Relaxed structures: GaAs/InP on In0.0625Ga0.9375As(001)

Each layer is strained to the substrate's lattice, and an alloy is one quasirandom cell.

Bulk InP, strained in its (001) plane (InP), relaxed in r2SCAN+rVV10:
{"group": "I-4m2", "cell": {"a": 4.015, "c": 6.11}, "sites": [["In", "2a", 0, 0, 0], ["P", "2d", 0, 0.5, 0.75]]}

A superlattice of the two layers (6 As, 6 Ga, 6 In and 6 P atoms), relaxed in r2SCAN:
24
Lattice="4.0149 0 0 0 4.0149 0 0 0 35.2025" pbc="T T T"
Ga 0 0 0.703
As 2.007 0 2.11
Ga 2.007 2.007 3.514
As 0 2.007 4.922
Ga 0 0 6.329
As 2.007 0 7.735
Ga 2.007 2.007 9.14
As 0 2.007 10.547
Ga 0 0 11.954
As 2.007 0 13.361
Ga 2.007 2.007 14.77
As 0 2.007 16.162
In 0 0 17.802
P 2.007 0 19.328
In 2.007 2.007 20.857
P 0 2.007 22.383
In 0 0 23.91
P 2.007 0 25.437
In 2.007 2.008 26.964
P 0 2.007 28.491
In 0 0 30.018
P 2.007 0 31.545
In 2.007 2.007 33.07
P 0 2.007 34.61
